Relaxed structures from a DFT study of these cases:
- C on O's site with added F near the interface of amorphous SiO2 on amorphous InGaZnO4 (model 2)
- C on O's site near the interface of amorphous SiO2 on amorphous InGaZnO4 (model 2)

They can include metastable forms and reference structures, such as a clean host or a free molecule. Learned potentials proposed many of the starting structures, and made any amorphous part.

A periodic cell (CGa20In20O149Si35Zn20, charge +1, net moment 1 μB), relaxed in r2SCAN:
245
Lattice="11 0 0 0 11 0 0 0 26.7144" pbc="T T T"
In 8.362 5.741 0.054
In 0.009 9.041 0.09
Zn 9.004 1.196 0.238
O 6.97 1.44 0.162
O 3.53 9.062 0.156
O 7.23 3.931 0.539
Zn 10.718 3.53 0.619
O 6.701 6.888 0.735
Zn 5.872 0.138 0.928
O 6.797 9.466 0.907
Ga 2.554 10.524 1.109
O 9.72 10.589 1.056
Zn 2.667 7.565 1.231
O 9.751 7.87 1.338
Zn 2.34 2.565 1.705
O 3.947 6.228 1.672
O 4.234 0.057 1.8
O 9.536 2.413 1.798
O 1.446 9.193 1.818
O 1.003 4.077 2.024
O 9.065 5.348 2.067
O 1.622 0.859 2.168
Zn 10.703 6.553 2.335
In 8.456 9.221 2.294
Zn 10.579 0.747 2.473
In 7.895 3.447 2.589
In 5.709 6.646 2.571
O 1.487 6.844 2.921
O 3.5 3.323 2.975
In 2.823 5.251 3.178
O 6.599 2.045 3.415
O 7.45 7.649 3.441
Ga 4.597 10.267 3.464
O 9.02 10.849 3.529
O 6.753 5.078 3.632
Ga 1.629 8.59 3.631
O 3.545 8.772 3.693
In 0.07 3.599 3.817
Ga 8.486 5.993 3.818
O 6.416 10.227 3.753
Zn 4.797 2.424 4.013
O 0.152 1.609 4.241
Zn 1.93 0.822 4.268
O 9.147 4.067 4.387
O 4.439 6.266 4.393
O 10.064 6.75 4.386
O 3.883 0.628 4.486
Ga 7.282 0.732 4.526
O 0.888 10.011 4.61
O 1.552 4.65 5.054
Zn 6.901 8.679 5.106
Zn 10.029 10.996 5.191
Ga 5.728 5.169 5.322
Ga 3.737 7.734 5.428
O 1.807 7.79 5.518
O 4.564 3.663 5.611
O 8.649 1.326 5.678
O 5.046 9.047 5.939
O 8.416 9.55 5.985
Ga 2.762 3.631 6.112
In 0.212 6.355 6.095
O 6.667 6.763 6.093
O 6.193 0.983 6.252
O 2.396 1.799 6.256
In 9.047 3.3 6.421
O 7.034 4.249 6.384
Ga 1.094 9.454 6.447
In 4.293 0.101 6.514
O 10.979 10.967 6.894
O 4.032 6.675 6.989
O 9.537 5.342 7.068
O 10.969 3.046 7.244
O 2.681 9.896 7.246
Zn 6.135 2.748 7.269
Ga 7.745 5.824 7.306
Zn 7.87 0.475 7.373
Ga 0.902 1.47 7.355
O 10.846 8.331 7.409
Zn 5.599 7.78 7.469
Ga 9.023 8.832 7.544
O 2.732 4.143 7.893
O 8.043 2.352 8.132
O 1.127 6.18 8.061
Ga 3.017 6.045 8.348
O 8.164 7.422 8.355
O 4.394 0.648 8.575
Zn 0.589 4.337 8.557
O 8.332 10.129 8.721
Zn 3.314 2.51 8.873
O 5.371 3.084 8.994
O 7.227 5.207 9.04
O 5.395 8.764 9.027
O 1.625 1.413 9.053
Ga 0.644 7.794 9.188
In 3.521 9.732 9.163
O 2.576 7.748 9.53
O 4.214 5.798 9.785
Ga 8.736 6.11 9.825
Ga 8.537 2.701 9.865
Ga 5.672 4.654 9.921
O 0.472 9.549 9.994
Zn 9.78 10.511 10.004
O 9.858 1.435 10.094
O 10.318 7.046 10.197
In 6.989 8.9 10.309
In 5.209 1.35 10.456
Ga 0.557 1.976 10.463
C 1.041 3.892 10.452
O 9.293 4.335 10.479
O 3.651 2.723 10.835
O 3.458 10.639 11.035
O 7.27 2.102 11.105
Ga 3.72 7.099 11.123
O 7.886 7.091 11.168
O 6.04 10.604 11.297
O 8.68 9.709 11.497
Ga 2.627 4.005 11.632
O 5.958 4.738 11.745
In 1.533 10.12 11.697
O 5.324 7.887 11.841
O 0.826 1.086 12.043
Zn 10.168 4.654 12.174
In 9.665 7.936 12.22
O 3.057 5.73 12.272
O 2.712 8.299 12.25
In 7.56 0.349 12.463
Zn 6.948 3.376 12.678
In 4.377 9.669 12.731
O 10.804 6.295 12.834
In 6.689 6.42 12.764
Zn 1.51 7.007 13.143
O 0.295 9.059 13.251
O 2.567 3.434 13.386
O 6.172 1.858 13.522
O 8.212 4.673 13.515
O 10.368 3.357 13.716
O 8.184 7.547 13.819
O 2.394 10.549 13.758
O 8.919 0.672 13.866
In 1.032 2.02 13.866
O 5.619 10.478 14.151
In 3.495 5.039 14.272
O 5.316 6.188 14.405
Si 1.117 9.849 14.446
Si 9.197 4.003 14.669
Si 5.609 0.979 14.772
O 0.143 0.051 14.981
O 2.191 6.48 15.062
O 4.146 1.497 15.246
Si 9.505 10.951 15.153
Si 8.185 8.063 15.356
O 9.004 9.441 15.354
O 8.235 2.997 15.486
O 4.045 8.217 15.582
O 1.659 2.451 15.72
Si 5.318 7.218 15.697
O 1.454 8.899 15.695
O 9.883 4.931 15.822
O 6.617 8.135 15.784
Si 2.536 7.754 16.024
O 6.576 1.091 16.081
Si 3.172 2.39 16.158
O 3.902 3.958 16.156
O 9.175 0.752 16.508
Si 7.955 1.803 16.541
O 8.857 7.158 16.491
O 5.104 6.205 16.945
Si 9.405 5.787 17.12
Si 4.663 4.731 17.432
O 2.552 7.531 17.609
O 3.171 1.949 17.696
O 5.921 3.871 17.878
O 8.249 5.016 17.945
O 7.949 2.365 18.051
O 10.552 6.164 18.191
O 0.745 0.79 18.424
Si 7.396 3.792 18.551
O 3.632 4.832 18.643
Si 2.017 1.775 18.809
Si 2.579 7.927 19.18
O 1.399 3.193 19.276
O 9.857 9.781 19.279
O 2.991 9.464 19.446
Si 10.852 0.055 19.578
Si 10.863 6.554 19.741
O 1.135 7.541 19.77
O 2.884 1.084 19.995
O 3.653 7.05 19.99
Si 3.805 5.46 20.138
O 7.365 3.835 20.159
O 9.929 1.141 20.374
O 0.142 5.159 20.539
O 9.7 7.433 20.471
Si 2.555 10.598 20.531
Si 9.294 8.995 20.63
O 0.958 10.497 20.637
Si 1.274 4 20.675
O 5.273 5.255 20.703
O 2.675 4.744 21.036
O 7.702 9.051 20.993
Si 6.492 4.462 21.373
Si 9.397 0.598 21.816
O 1.005 2.875 21.807
O 7.775 0.545 21.927
O 9.823 9.986 21.865
O 3.186 10.459 21.985
O 7.356 5.501 22.23
Si 7.241 10.019 22.243
O 5.849 3.286 22.271
O 5.65 9.887 22.335
O 10.044 1.53 22.963
Si 4.392 10.617 23.022
Si 0.469 2.273 23.195
O 4.847 1.123 23.373
O 9.615 4.974 23.405
O 8.855 7.403 23.396
Si 8.265 5.884 23.506
Si 5.283 2.646 23.618
O 7.829 9.722 23.737
O 1.383 1.218 24.047
O 3.931 3.378 24.198
O 0.484 3.486 24.253
O 0.926 6.023 24.29
Si 8.87 8.671 24.404
O 3.89 9.935 24.391
Si 10.774 4.898 24.501
O 6.436 2.814 24.762
O 3.207 7.362 24.819
O 7.528 5.628 24.893
O 10.286 9.227 24.889
Si 2.043 6.389 25.401
Si 3.999 8.671 25.377
O 5.581 8.326 25.455
Si 1.193 1.273 25.668
Si 3.445 3.537 25.727
O 8.168 8.155 25.807
O 2.733 4.972 25.932
O 10.221 4.916 26.051
O 10.771 1.834 26.212
O 2.364 2.372 26.274
O 1.517 10.815 26.288
Si 6.345 2.898 26.378
Si 6.738 8.236 26.546
O 1.289 7.166 26.605
O 4.742 3.181 26.684

A periodic cell (CGa20In20O149Si35Zn20, charge +3, net moment 1 μB), relaxed in r2SCAN:
245
Lattice="11 0 0 0 11 0 0 0 26.7144" pbc="T T T"
Zn 8.965 1.218 0.126
O 3.49 9.097 0.133
O 6.934 1.507 0.169
Zn 10.796 3.558 0.42
O 7.192 3.994 0.506
O 6.637 6.912 0.673
Zn 5.776 0.158 0.772
O 6.681 9.491 0.82
O 9.619 10.6 0.915
Zn 2.599 7.619 1.136
Ga 2.469 10.535 1.087
O 9.637 7.909 1.209
O 3.831 6.273 1.608
O 4.146 0.165 1.71
Zn 2.477 2.471 1.661
O 9.649 2.48 1.799
O 1.151 4.071 1.802
O 1.401 9.165 1.799
O 9.049 5.396 1.977
O 1.516 0.874 2.222
In 8.37 9.304 2.187
Zn 10.636 6.722 2.255
Zn 10.506 0.651 2.353
In 7.885 3.478 2.48
In 5.615 6.689 2.479
O 3.533 3.286 3.008
In 2.754 5.209 3.031
O 1.333 6.825 3.13
O 7.322 7.694 3.345
Ga 4.568 10.328 3.349
O 6.702 2.069 3.424
In 10.993 3.489 3.378
O 8.994 10.81 3.546
O 6.71 5.087 3.572
Ga 1.668 8.661 3.605
O 3.569 8.798 3.645
O 6.382 10.251 3.644
Ga 8.395 6.074 3.655
Zn 4.886 2.378 3.967
O 9.196 4.114 4.21
Zn 1.873 0.899 4.299
O 4.381 6.27 4.324
O 9.852 6.991 4.26
O 3.846 0.645 4.426
Ga 7.394 0.676 4.433
O 0.126 1.81 4.521
O 0.947 10.04 4.645
O 1.626 4.579 4.893
Zn 6.885 8.732 4.976
Zn 10.174 0.046 5.152
Ga 5.665 5.218 5.211
Ga 3.774 7.728 5.41
In 0.399 6.33 5.461
O 1.872 7.823 5.549
O 4.761 3.645 5.641
O 8.652 1.152 5.785
O 5.123 8.954 5.912
In 9.46 3.042 6.016
Ga 2.861 3.627 5.973
O 6.184 0.883 6.119
O 6.785 6.458 6.076
O 8.206 9.365 6.236
O 2.492 1.82 6.334
In 4.306 0.034 6.417
Ga 1.115 9.438 6.514
O 7.641 3.905 6.713
O 10.047 5.268 6.661
Ga 8.226 5.612 6.924
O 4.121 6.654 6.972
O 0.078 10.948 6.973
Zn 6.292 2.599 7.093
Zn 7.813 0.077 7.294
O 2.756 9.846 7.253
Zn 5.755 7.68 7.404
Ga 1.014 1.415 7.489
O 10.839 2.818 7.525
O 10.915 8.276 7.485
Ga 9.077 8.554 7.609
O 2.729 4.209 7.734
Zn 0.479 4.534 8.018
O 8.338 6.91 8.253
Ga 3.142 6.002 8.355
O 1.302 6.199 8.429
O 4.467 0.597 8.51
O 7.534 1.534 8.6
Zn 3.522 2.612 8.582
O 5.416 3.203 8.817
O 8.369 9.7 8.911
O 5.526 8.694 8.973
O 1.858 1.673 9.101
In 3.657 9.68 9.142
Ga 0.763 7.8 9.248
Ga 8.274 2.765 9.71
O 7.702 4.588 9.69
O 10.264 4.723 9.736
O 2.737 7.831 9.701
O 4.392 5.785 9.79
Ga 5.842 4.644 9.895
Ga 8.904 6.17 9.886
O 0.645 9.651 9.944
In 5.766 1.285 9.974
Zn 9.795 9.896 10.138
O 10.24 7.453 10.312
O 9.975 2.7 10.529
In 6.918 8.817 10.48
C 10.45 3.863 10.694
Ga 2.373 1.375 10.799
O 3.817 2.534 10.809
O 3.251 10.69 11.015
O 7.366 2.09 11.231
O 7.851 6.921 11.236
Ga 3.749 7.103 11.183
O 5.95 10.603 11.292
O 8.611 9.64 11.71
O 5.689 4.529 11.842
In 1.422 9.931 11.827
Ga 3.825 3.981 11.921
O 5.362 7.884 11.902
O 1.031 1.131 12.01
O 3.114 5.69 12.27
O 2.782 8.314 12.397
Zn 10.854 4.608 12.453
In 9.582 7.865 12.455
In 7.414 0.294 12.622
Zn 7.053 3.305 12.768
In 4.361 9.746 12.776
In 6.646 6.319 12.885
O 10.9 6.364 12.975
O 2.893 3.372 13.39
Zn 1.541 7.16 13.35
O 0.304 9.037 13.431
O 8.182 4.663 13.537
O 6.103 1.92 13.617
O 2.391 10.573 13.839
O 8.911 0.75 13.862
In 1.118 2.006 13.868
O 10.457 3.395 13.92
O 8.128 7.46 13.953
O 5.679 10.529 14.161
In 3.342 5.087 14.467
O 5.221 6.233 14.465
Si 1.127 9.912 14.593
Si 9.188 4.058 14.73
Si 5.594 1.021 14.864
O 0.125 0.13 15.003
Si 9.472 0.014 15.155
O 2.109 6.562 15.215
O 4.109 1.437 15.345
O 8.954 9.492 15.272
Si 8.136 8.118 15.449
O 8.243 3.031 15.534
O 1.711 2.649 15.656
O 4.004 8.259 15.688
O 9.787 5.09 15.829
Si 5.278 7.257 15.772
O 6.562 8.201 15.829
O 1.45 9.004 15.867
O 6.567 1.136 16.155
Si 3.179 2.427 16.209
O 3.952 3.962 16.225
Si 2.511 7.831 16.191
O 9.146 0.761 16.536
Si 7.956 1.846 16.602
O 8.819 7.301 16.635
O 5.11 6.23 17.007
Si 9.361 5.886 17.185
Si 4.669 4.761 17.518
O 3.069 1.951 17.717
O 2.538 7.562 17.75
O 5.912 3.892 17.974
O 8.214 5.082 17.982
O 7.977 2.421 18.097
O 10.547 6.209 18.223
O 0.65 0.817 18.418
Si 7.406 3.837 18.611
O 3.571 4.883 18.66
Si 1.907 1.806 18.828
O 1.3 3.242 19.247
Si 2.531 7.961 19.328
O 9.769 9.799 19.254
Si 10.753 0.075 19.57
O 2.956 9.494 19.565
Si 10.805 6.594 19.79
O 1.067 7.591 19.869
O 2.771 1.136 20.021
O 3.582 7.051 20.125
O 7.396 3.869 20.211
Si 3.736 5.456 20.184
O 9.825 1.163 20.355
O 9.6 7.456 20.46
O 0.077 5.193 20.573
Si 9.184 9.018 20.601
O 0.855 10.526 20.635
Si 2.451 10.659 20.585
Si 1.19 4.013 20.67
O 5.223 5.212 20.669
O 7.586 9.085 20.933
O 2.608 4.711 21.055
Si 6.45 4.475 21.378
Si 9.285 0.62 21.793
O 0.902 2.854 21.76
O 9.704 10.005 21.84
O 7.662 0.579 21.887
O 3.042 10.576 22.057
O 7.245 5.565 22.227
Si 7.112 10.053 22.176
O 5.823 3.281 22.258
O 5.516 9.934 22.259
O 9.946 1.532 22.953
Si 4.308 10.671 23.022
Si 0.377 2.27 23.155
O 9.542 5.009 23.328
O 8.789 7.444 23.332
O 4.817 1.145 23.421
Si 8.2 5.931 23.464
Si 5.247 2.674 23.608
O 7.685 9.741 23.675
O 1.316 1.225 24
O 3.893 3.419 24.169
O 0.414 3.506 24.192
O 0.864 6.054 24.219
Si 8.776 8.726 24.314
Si 10.711 4.928 24.407
O 3.828 9.978 24.397
O 6.395 2.866 24.753
O 3.109 7.398 24.8
O 10.194 9.3 24.768
O 7.489 5.671 24.865
Si 3.93 8.691 25.339
Si 1.955 6.404 25.356
O 5.498 8.302 25.384
Si 1.15 1.276 25.611
Si 3.388 3.565 25.687
O 8.097 8.208 25.736
O 2.641 4.984 25.889
O 10.178 4.955 25.967
O 10.725 1.849 26.139
O 2.336 2.356 26.23
O 1.436 10.827 26.279
Si 6.295 2.958 26.36
Si 6.662 8.251 26.465
O 1.192 7.177 26.574
O 4.683 3.232 26.67
In 8.352 5.823 26.706
In 10.886 9.084 26.673

A periodic cell (CGa20In20O149Si35Zn20, charge +2), relaxed in r2SCAN:
245
Lattice="11 0 0 0 11 0 0 0 26.7144" pbc="T T T"
Zn 8.979 1.146 0.145
O 6.973 1.499 0.066
In 8.436 5.854 0.088
O 3.509 9.017 0.131
O 7.21 4.023 0.524
Zn 10.718 3.483 0.606
O 6.748 6.984 0.764
Zn 5.856 0.249 0.896
O 6.755 9.541 0.877
O 9.714 10.509 0.892
Ga 2.532 10.489 1.022
Zn 2.655 7.537 1.225
O 9.74 7.724 1.163
O 4.198 0.062 1.728
Zn 2.39 2.561 1.731
O 3.956 6.215 1.685
O 9.48 2.379 1.751
O 1.424 9.17 1.786
O 1.584 0.85 2.021
O 1.003 4.065 2.021
O 9.065 5.34 2.094
In 8.506 9.141 2.13
Zn 10.553 0.715 2.293
Zn 10.747 6.515 2.26
In 7.871 3.497 2.524
In 5.72 6.674 2.569
O 1.49 6.823 2.946
O 6.513 2.007 3.103
O 3.502 3.279 3.081
In 2.855 5.229 3.191
Ga 4.505 10.301 3.401
O 8.968 10.708 3.442
O 7.455 7.684 3.464
Ga 1.599 8.597 3.608
O 6.747 5.108 3.687
O 3.51 8.783 3.711
In 0.056 3.624 3.82
Ga 8.488 6.016 3.813
O 6.291 10.204 3.778
Zn 1.841 0.734 4.027
Ga 7.427 0.673 3.971
Zn 4.834 2.346 4.147
O 0.166 1.635 4.155
O 10.046 6.833 4.345
O 3.695 0.603 4.427
O 9.137 4.123 4.396
O 4.461 6.339 4.405
O 0.82 10.008 4.566
Zn 10.056 0.249 5.072
O 1.547 4.674 5.059
Zn 6.801 8.707 5.101
O 8.456 1.416 5.336
Ga 5.725 5.268 5.373
Ga 3.694 7.765 5.442
O 1.768 7.853 5.545
O 4.542 3.78 5.665
O 5.803 1.251 5.973
In 0.2 6.416 5.993
Ga 2.737 3.671 6.141
O 4.957 9.054 6.081
O 6.679 6.828 6.226
O 8.012 9.65 6.328
In 8.906 3.238 6.351
Ga 0.966 9.534 6.425
In 4.095 0.161 6.488
O 2.509 1.854 6.519
O 7.017 4.308 6.492
Zn 7.405 0.424 6.759
O 10.894 0.062 6.851
O 10.88 3.023 7.011
O 4.017 6.645 6.983
Zn 5.894 2.804 7.115
O 9.55 5.378 7.113
O 2.52 9.975 7.313
Ga 0.866 1.508 7.391
Ga 7.785 5.875 7.384
O 10.704 8.457 7.459
Zn 5.512 7.807 7.563
Ga 8.927 9.027 7.755
O 7.887 1.967 7.914
O 2.562 4.236 7.918
O 1.052 6.283 7.949
Zn 0.24 4.492 8.27
Ga 2.955 6.046 8.319
O 4.775 0.161 8.514
O 8.163 7.518 8.581
O 5.248 2.993 8.905
Zn 3.127 2.743 8.993
O 1.476 1.664 9.14
O 7.414 5.162 9.133
Ga 0.66 7.82 9.112
In 3.489 9.589 9.123
O 8.27 10.218 9.125
O 2.586 7.61 9.446
O 5.228 8.252 9.425
Ga 8.267 1.214 9.485
Ga 5.811 4.531 9.735
O 4.265 5.597 9.768
Ga 8.88 6.187 9.899
O 0.692 9.568 9.937
C 10.649 3.994 10.089
In 5.128 1.113 10.34
O 9.87 1.078 10.281
O 10.434 7.156 10.326
Zn 9.925 10.143 10.355
Ga 0.336 2.158 10.54
In 7.024 8.702 10.484
O 9.645 4.48 10.65
O 7.192 1.729 10.945
O 3.628 2.544 10.867
Ga 4.132 7.148 10.897
O 3.544 10.68 10.946
O 8.023 6.881 11.365
O 6.034 10.384 11.396
In 1.641 10.333 11.631
O 5.815 4.445 11.685
O 8.681 9.497 11.749
Ga 3.861 4.035 11.81
O 2.954 8.345 11.934
O 0.937 1.282 12.059
O 5.561 7.726 12.056
O 3.354 5.793 12.265
Zn 7.129 3.125 12.418
Zn 1.742 7.029 12.451
In 9.75 7.784 12.45
In 7.502 0.14 12.628
In 4.464 9.616 12.74
In 6.814 6.165 12.889
O 0.361 9.194 13.032
O 0.166 6.394 13.094
O 3.011 3.466 13.379
O 6.24 1.843 13.533
O 8.11 4.455 13.499
O 2.51 10.45 13.719
In 1.238 2.239 13.784
O 8.987 0.722 13.858
O 8.322 7.274 14.038
O 10.616 3.621 14.086
O 5.7 10.48 14.182
Si 1.163 9.793 14.336
In 3.552 5.138 14.393
O 5.465 6.02 14.52
Si 9.148 3.997 14.676
Zn 0.386 5.446 14.707
Si 5.672 0.995 14.799
O 0.224 10.963 14.986
Si 9.583 10.949 15.125
O 8.986 9.441 15.23
O 4.198 1.478 15.274
O 3.953 7.921 15.428
Si 8.162 8.078 15.435
O 2.067 6.133 15.488
O 1.403 8.663 15.467
O 1.795 2.687 15.638
O 8.353 3.004 15.63
Si 5.36 7.146 15.721
O 6.555 8.2 15.705
O 9.702 5.195 15.775
O 6.638 1.105 16.106
Si 2.47 7.632 16.074
Si 3.277 2.451 16.165
O 4.067 3.965 16.201
O 9.232 0.693 16.514
Si 8.028 1.761 16.612
O 8.698 7.32 16.754
O 5.218 6.228 17.043
Si 9.307 5.913 17.236
Si 4.754 4.74 17.507
O 2.589 7.733 17.649
O 3.15 1.961 17.672
O 5.972 3.847 17.985
O 8.287 4.972 18.019
O 7.999 2.312 18.125
O 10.571 6.229 18.179
O 0.747 0.834 18.405
Si 7.447 3.735 18.646
O 3.644 4.871 18.638
Si 2.008 1.822 18.805
O 1.397 3.251 19.249
O 9.876 9.816 19.24
Si 2.614 8.007 19.255
Si 10.852 0.099 19.563
O 3.042 9.523 19.562
Si 10.881 6.609 19.755
O 1.157 7.587 19.785
O 2.882 1.159 19.993
O 3.679 7.074 20.004
Si 3.817 5.481 20.147
O 7.423 3.806 20.243
O 9.914 1.187 20.331
O 9.694 7.48 20.438
O 0.146 5.204 20.523
Si 9.276 9.044 20.589
O 0.958 10.565 20.632
Si 2.555 10.693 20.585
Si 1.272 4.035 20.667
O 5.3 5.239 20.658
O 7.68 9.104 20.922
O 2.675 4.774 21.03
Si 6.471 4.434 21.407
O 7.743 0.594 21.848
Si 9.366 0.646 21.772
O 0.986 2.903 21.78
O 9.802 10.035 21.815
O 3.157 10.624 22.048
O 5.767 3.243 22.227
Si 7.206 10.069 22.175
O 7.275 5.465 22.313
O 5.612 9.934 22.264
O 10.013 1.566 22.924
Si 4.402 10.651 23.052
Si 0.445 2.292 23.17
O 8.75 7.442 23.331
O 9.578 5.018 23.424
O 4.924 1.106 23.507
Si 8.222 5.916 23.54
Si 5.274 2.666 23.633
O 7.808 9.787 23.663
O 1.364 1.236 24.005
O 3.897 3.372 24.177
O 0.445 3.496 24.23
O 0.905 6.021 24.273
Si 8.834 8.715 24.332
O 3.887 9.899 24.373
Si 10.747 4.907 24.506
O 6.441 2.966 24.729
O 3.192 7.333 24.781
O 10.294 9.187 24.754
O 7.543 5.718 24.962
Si 2.031 6.369 25.379
O 5.56 8.284 25.433
Si 3.984 8.633 25.351
Si 1.192 1.26 25.63
Si 3.427 3.526 25.713
O 8.139 8.286 25.765
O 2.711 4.957 25.924
O 10.23 4.907 26.066
O 10.773 1.813 26.188
O 1.519 10.777 26.192
O 2.361 2.351 26.252
Si 6.352 2.982 26.349
Si 6.718 8.3 26.521
O 1.289 7.152 26.587
O 4.735 3.195 26.663
In 0 9.021 26.676

A periodic cell (CGa20In20O149Si35Zn20, net moment 2 μB), relaxed in r2SCAN:
245
Lattice="11 0 0 0 11 0 0 0 26.7144" pbc="T T T"
In 8.397 5.782 0.098
O 3.521 9.04 0.145
In 10.986 9.026 0.066
Zn 9.021 1.153 0.237
O 6.982 1.446 0.153
O 7.242 3.947 0.541
Zn 10.722 3.51 0.623
O 6.7 6.904 0.737
O 6.79 9.481 0.903
Zn 5.892 0.171 0.981
O 9.738 10.538 0.996
Ga 2.542 10.505 1.097
Zn 2.658 7.547 1.231
O 9.72 7.803 1.292
Zn 2.354 2.538 1.728
O 3.949 6.224 1.685
O 4.224 0.037 1.788
O 9.534 2.4 1.793
O 1.439 9.162 1.805
O 1.015 4.054 2.026
O 1.618 0.835 2.146
O 9.069 5.321 2.095
In 8.478 9.229 2.269
Zn 10.69 6.556 2.363
Zn 10.553 0.719 2.451
In 7.887 3.43 2.593
In 5.712 6.649 2.584
O 1.479 6.819 2.934
O 3.529 3.316 2.971
In 2.826 5.231 3.187
O 6.591 2.002 3.376
O 7.456 7.637 3.446
Ga 4.562 10.252 3.457
O 8.921 10.826 3.539
O 6.74 5.064 3.642
Ga 1.625 8.57 3.628
O 3.53 8.744 3.7
In 0.051 3.586 3.806
Ga 8.478 5.977 3.838
O 6.36 10.19 3.759
Zn 4.808 2.396 4.036
Zn 1.915 0.791 4.224
O 0.169 1.613 4.26
O 9.137 4.059 4.398
O 4.426 6.251 4.408
O 10.053 6.747 4.408
O 3.85 0.618 4.475
Ga 7.346 0.674 4.452
O 0.91 9.989 4.602
Zn 10.057 0.071 5.148
O 1.53 4.627 5.082
Zn 6.878 8.679 5.105
Ga 5.716 5.149 5.334
Ga 3.715 7.71 5.446
O 1.787 7.756 5.546
O 4.54 3.654 5.619
O 8.627 1.351 5.67
O 5.014 9.016 5.964
Ga 2.747 3.611 6.135
In 0.197 6.328 6.122
O 6.649 6.745 6.108
O 8.305 9.566 6.085
O 6.164 0.968 6.229
O 2.409 1.782 6.297
In 9.032 3.265 6.434
O 7.018 4.228 6.396
Ga 1.076 9.438 6.445
In 4.282 0.088 6.501
O 10.962 10.922 6.908
O 4.005 6.643 7.011
O 9.525 5.305 7.066
O 2.667 9.889 7.249
Zn 7.852 0.407 7.307
Zn 6.143 2.696 7.265
O 10.935 2.976 7.331
Ga 7.733 5.801 7.308
Ga 0.903 1.409 7.354
O 10.841 8.298 7.437
Zn 5.583 7.759 7.478
Ga 9.017 8.825 7.572
O 2.684 4.114 7.932
O 8.027 2.303 8.145
O 1.084 6.12 8.146
Ga 2.986 6.029 8.371
O 8.189 7.388 8.366
O 4.419 0.618 8.579
Zn 0.588 4.268 8.586
O 8.319 10.11 8.774
Zn 3.319 2.468 8.87
O 1.648 1.351 9.047
O 5.351 3.077 8.979
O 7.177 5.228 9.042
O 5.378 8.708 9.062
Ga 0.624 7.793 9.222
In 3.521 9.722 9.154
O 2.556 7.748 9.534
O 4.16 5.765 9.816
Ga 8.704 6.115 9.834
Ga 8.537 2.703 9.853
Ga 5.644 4.644 9.913
O 0.449 9.547 10.038
Zn 9.772 10.531 10.019
O 9.874 1.456 10.127
O 10.315 7.026 10.242
In 6.998 8.916 10.31
In 5.235 1.343 10.44
Ga 0.593 1.985 10.401
O 9.252 4.354 10.452
C 1.003 3.939 10.633
O 3.665 2.687 10.846
O 3.468 10.631 11.029
O 7.274 2.104 11.104
Ga 3.723 7.113 11.132
O 7.876 7.113 11.178
O 6.048 10.603 11.316
O 8.688 9.726 11.532
Ga 2.711 4.005 11.646
O 5.919 4.742 11.741
In 1.544 10.16 11.701
O 5.32 7.885 11.868
O 0.886 1.17 12.024
Zn 10.456 4.693 11.974
In 9.663 7.948 12.233
O 3.063 5.749 12.289
O 2.71 8.317 12.252
In 7.577 0.369 12.464
Zn 6.942 3.39 12.656
In 4.394 9.681 12.728
In 6.7 6.409 12.774
O 10.805 6.318 12.871
Zn 1.507 7.051 13.15
O 0.3 9.099 13.264
O 2.614 3.452 13.411
O 6.18 1.865 13.512
O 10.354 3.456 13.636
O 8.098 4.726 13.551
O 8.182 7.573 13.835
O 2.411 10.572 13.751
O 8.946 0.716 13.861
In 0.999 2.112 13.851
O 5.612 10.492 14.175
In 3.5 5.088 14.282
O 5.317 6.228 14.425
Si 1.131 9.89 14.448
Si 9.182 4.082 14.605
Si 5.615 1.003 14.769
O 0.16 0.096 14.98
O 2.193 6.523 15.075
Si 9.522 10.988 15.147
O 4.154 1.53 15.246
O 9.006 9.483 15.343
Si 8.19 8.103 15.362
O 8.302 3.022 15.46
O 4.052 8.255 15.611
O 1.65 2.487 15.713
Si 5.323 7.253 15.715
O 1.468 8.95 15.709
O 9.868 5.003 15.773
O 6.626 8.165 15.812
Si 2.539 7.795 16.035
O 6.593 1.144 16.069
Si 3.168 2.423 16.14
O 3.897 3.991 16.16
O 9.185 0.775 16.509
Si 7.983 1.848 16.516
O 8.875 7.224 16.514
O 5.1 6.238 16.963
Si 9.412 5.828 17.095
Si 4.663 4.757 17.433
O 2.545 7.553 17.619
O 3.165 1.971 17.677
O 5.928 3.903 17.87
O 8.255 5.059 17.927
O 7.97 2.413 18.028
O 10.571 6.17 18.172
O 0.749 0.799 18.41
Si 7.407 3.83 18.535
O 3.637 4.84 18.65
Si 2.017 1.789 18.793
Si 2.58 7.936 19.191
O 1.395 3.202 19.268
O 9.87 9.786 19.258
O 2.996 9.472 19.46
Si 10.856 0.065 19.564
Si 10.863 6.557 19.726
O 1.137 7.543 19.781
O 2.892 1.098 19.974
O 3.655 7.055 19.997
O 7.368 3.867 20.144
Si 3.8 5.464 20.147
O 9.926 1.148 20.355
O 9.693 7.437 20.441
O 0.13 5.162 20.526
Si 2.561 10.62 20.529
Si 9.293 9.001 20.606
O 0.963 10.521 20.63
Si 1.263 4.004 20.67
O 5.261 5.249 20.727
O 2.66 4.753 21.034
O 7.701 9.061 20.965
Si 6.487 4.449 21.378
Si 9.395 0.601 21.797
O 0.996 2.875 21.797
O 9.825 9.99 21.837
O 7.773 0.549 21.898
O 3.197 10.498 21.98
Si 7.243 10.022 22.224
O 5.854 3.247 22.25
O 7.336 5.47 22.265
O 5.652 9.884 22.317
O 10.041 1.527 22.947
Si 4.402 10.614 23.025
Si 0.466 2.27 23.191
O 4.879 1.105 23.404
O 9.614 4.984 23.412
O 8.808 7.404 23.369
Si 8.256 5.878 23.529
Si 5.304 2.637 23.623
O 7.845 9.738 23.711
O 1.385 1.218 24.033
O 3.948 3.369 24.189
O 0.475 3.483 24.242
O 0.933 6.009 24.28
Si 8.868 8.667 24.385
O 3.882 9.91 24.372
Si 10.773 4.896 24.509
O 6.461 2.833 24.755
O 3.214 7.344 24.802
O 10.308 9.168 24.839
O 7.552 5.637 24.933
Si 2.05 6.376 25.393
O 5.581 8.323 25.445
Si 3.998 8.655 25.371
Si 1.206 1.265 25.661
Si 3.46 3.526 25.722
O 8.157 8.187 25.792
O 2.745 4.96 25.919
O 10.232 4.91 26.058
O 10.787 1.829 26.202
O 2.381 2.36 26.259
O 1.534 10.803 26.259
Si 6.369 2.911 26.377
Si 6.733 8.251 26.546
O 1.295 7.15 26.593
O 4.761 3.181 26.672
